Relaxed crystal structures

Mn4GaB4 (Immm), relaxed in r2SCAN:
{"group": "Immm", "cell": {"a": 2.96, "b": 18.636, "c": 3.031}, "sites": [["Mn", "4g", 0, 0.4151, 0], ["Mn", "4h", 0, 0.2068, 0.5], ["B", "4g", 0, 0.1228, 0], ["B", "4h", 0, 0.3249, 0.5], ["Ga", "2a", 0, 0, 0]]}

Mn5GaB2 (I4/mcm), relaxed in r2SCAN:
{"group": "I4/mcm", "cell": {"a": 5.646, "c": 10.88}, "sites": [["Mn", "4c", 0, 0, 0], ["Mn", "16l", 0.1704, 0.6704, 0.1306], ["Ga", "4a", 0, 0, 0.25], ["B", "8h", 0.3816, 0.8816, 0]]}

MnIrGa (P63/mmc), relaxed in r2SCAN:
{"group": "P6_3/mmc", "cell": {"a": 4.29, "c": 5.476}, "sites": [["Mn", "2a", 0, 0, 0], ["Ga", "2c", "1/3", "2/3", 0.25], ["Ir", "2d", "1/3", "2/3", 0.75]]}
